Relaxed point defects in Cd2MgZnS4 (I-42m)

Each is one defect in a periodic cell, named by the atoms that it adds and removes. Nearby atoms may have rearranged, and its site needn't be the most stable one. Unless it was free, the lattice is the bulk crystal's, which may come from another functional.

One Cd vacancy (Cd23Mg12S48Zn12, charge -2), relaxed in r2SCAN:
95
Lattice="-8.543 -8.543 -5.7052 8.543 -8.543 -5.7052 5.6953 -5.6953 11.4104" pbc="T T T"
Mg -0.041 -17.001 -11.353
S -1.37 -15.499 -10.046
S 1.265 -15.609 -7.069
S -1.262 -12.869 -7.068
S 4.288 -12.759 -7.007
Zn 0.077 -17.032 -5.761
Mg 2.761 -14.27 -5.766
Mg -2.763 -14.199 -5.763
Zn -0.063 -11.455 -5.758
Zn -5.686 -11.37 -5.694
Zn 5.668 -11.377 -5.706
Mg -2.868 -8.552 -5.699
Mg 2.854 -8.563 -5.706
S 4.298 -15.685 -4.414
S 7.072 -12.762 -4.396
S 1.391 -12.749 -4.383
S -7.071 -9.985 -4.404
S -1.377 -10.002 -4.395
S 4.338 -9.982 -4.363
S -4.332 -7.076 -4.41
S 1.391 -7.075 -4.388
Cd 2.849 -17.088 -2.868
Cd 0 -14.231 -2.881
Cd 5.687 -14.244 -2.859
Cd -2.87 -11.37 -2.867
Cd 2.86 -11.379 -2.859
Cd 8.54 -11.348 -2.857
Cd -0.011 -8.536 -2.852
Cd 5.814 -8.429 -2.911
Cd -2.897 -5.691 -2.852
Cd -5.807 -8.423 -2.8
Cd 2.886 -5.691 -2.848
S 4.208 -18.546 -1.318
S 1.461 -15.615 -1.319
S 7.14 -15.627 -1.301
S -1.477 -12.85 -1.32
S 4.226 -12.859 -1.303
S -4.259 -9.903 -1.333
S 1.463 -9.92 -1.304
S 7.16 -9.905 -1.302
S -1.481 -7.153 -1.306
S 4.253 -7.165 -1.301
S 1.474 -4.228 -1.306
Mg 0.017 -17.093 0.007
Zn 2.861 -14.262 0.009
Zn 8.547 -14.257 -0.004
Zn -2.844 -14.235 0
Mg -5.694 -11.383 -0.004
Mg -0.007 -11.392 0
Mg 5.707 -11.383 -0.015
Zn -2.878 -8.546 -0.007
Zn 2.868 -8.538 -0.011
Mg -0.005 -5.687 -0.001
Mg 5.727 -17.169 0.057
S 1.481 -18.549 1.304
S 4.224 -15.645 1.31
S 9.9 -15.64 1.328
S 1.467 -12.863 1.305
S 7.153 -12.869 1.304
S -1.48 -9.925 1.306
S 4.231 -9.931 1.312
S 9.917 -9.938 1.312
S 1.463 -7.167 1.306
S 7.163 -7.179 1.314
S 4.237 -4.244 1.293
S 7.064 -18.662 1.365
Cd 8.424 -17.189 2.797
Cd 8.54 -11.404 2.85
Cd 5.7 -8.535 2.85
Cd 2.85 -5.688 2.843
Cd 2.956 -17.204 2.916
Cd 0.01 -14.252 2.866
Cd 5.7 -14.281 2.856
Cd 11.368 -14.253 2.867
Cd -2.859 -11.396 2.876
Cd 2.845 -11.397 2.86
Cd -0.013 -8.546 2.865
S 1.404 -15.732 4.372
S 7.08 -15.721 4.411
S -1.365 -12.778 4.382
S 4.318 -12.783 4.398
S 9.997 -12.769 4.402
S 1.385 -10.013 4.393
S 7.075 -10.01 4.398
S 4.307 -7.077 4.402
S 1.374 -4.312 4.39
Zn 5.701 -11.397 5.708
Mg 2.829 -8.542 5.715
Zn 11.448 -11.456 5.763
Zn -0.071 -11.323 5.763
S 4.31 -10.014 7.019
S 7.075 -7.082 7.011
S 4.304 -4.324 7.017
Cd 5.688 -8.537 8.573
S 4.238 -7.152 10.118

One Zn vacancy (Cd24Mg12S48Zn11, charge -2), relaxed in r2SCAN:
95
Lattice="-8.543 -8.543 -5.7052 8.543 -8.543 -5.7052 5.6953 -5.6953 11.4104" pbc="T T T"
Mg -0.005 -17.078 -11.37
Cd 0.07 -14.296 -8.503
S 1.39 -15.692 -6.979
S -1.378 -12.773 -7.021
S 4.328 -12.756 -7.016
Mg -2.819 -14.264 -5.66
Mg 2.823 -14.263 -5.743
Zn 0.008 -11.418 -5.708
Zn 5.703 -11.386 -5.701
Mg -2.847 -8.555 -5.703
Mg 2.847 -8.546 -5.705
S -1.386 -15.697 -4.429
S 4.314 -15.704 -4.386
S -4.326 -12.757 -4.403
S 1.386 -12.77 -4.386
S 7.089 -12.772 -4.409
S -1.375 -10.019 -4.397
S 4.312 -10.003 -4.408
S -4.305 -7.087 -4.411
S 1.374 -7.075 -4.394
S 7.072 -7.071 -4.372
Cd 2.787 -17.157 -2.913
Cd -0.065 -14.294 -2.912
Cd 5.682 -14.221 -2.867
Cd 2.86 -11.4 -2.862
Cd 0 -8.551 -2.85
Cd -2.869 -5.702 -2.85
Cd -2.856 -11.399 -2.841
Cd 8.473 -11.33 -2.787
Cd 5.753 -8.611 -2.794
Cd -5.758 -8.473 -2.792
Cd 2.865 -5.697 -2.849
S 4.232 -18.542 -1.295
S 1.464 -15.623 -1.332
S 7.158 -15.605 -1.312
S -1.454 -12.852 -1.296
S 4.215 -12.87 -1.3
S -4.228 -9.923 -1.32
S 1.474 -9.923 -1.305
S 7.152 -9.929 -1.271
S -1.468 -7.167 -1.31
S 4.229 -7.16 -1.314
S 1.465 -4.22 -1.314
Zn 2.868 -19.95 0.007
Mg 5.694 -17.08 -0.002
Zn 2.829 -14.259 -0.027
Zn 8.547 -14.22 -0.001
Mg 0 -11.388 0.002
Mg 5.72 -11.366 -0.043
Mg 11.366 -11.367 0.039
Zn -2.878 -8.544 0.001
Zn 2.872 -8.54 0.002
Mg 0.001 -5.694 0.001
Zn 2.823 -2.828 0.031
S 7.161 -18.544 1.292
S 4.217 -15.617 1.309
S 9.922 -15.619 1.32
S 1.466 -12.861 1.314
S 7.166 -12.857 1.312
S -1.468 -9.92 1.317
S 4.233 -9.92 1.315
S 9.932 -9.933 1.27
S 1.473 -7.158 1.311
S 1.46 -1.46 1.332
Cd 5.707 -14.229 2.838
Cd 2.864 -11.38 2.844
Cd 8.614 -11.332 2.791
Cd 5.761 -8.473 2.797
Cd 2.851 -17.106 2.856
Cd 8.537 -17.101 2.853
Cd -0.009 -14.237 2.854
Cd 11.382 -14.214 2.862
Cd -2.871 -11.383 2.86
Cd -0.005 -8.528 2.854
Cd 2.862 -5.681 2.866
S 1.37 -15.709 4.394
S 7.071 -15.707 4.393
S -1.388 -12.769 4.399
S 4.313 -12.779 4.402
S 10 -12.772 4.413
S 1.38 -10.006 4.393
S 7.068 -10.021 4.377
S 4.312 -7.087 4.409
S 1.382 -4.317 4.389
Zn 0.006 -11.393 5.71
Zn 5.706 -11.38 5.69
Mg 8.543 -8.551 5.661
Mg 2.846 -8.537 5.708
Zn 5.699 -5.698 5.695
S 4.309 -10.014 7.02
S 10.004 -10.007 6.998
S 7.086 -7.087 7.007
S 4.33 -4.33 7.019
Cd 5.691 -8.533 8.557
S 4.235 -7.146 10.102
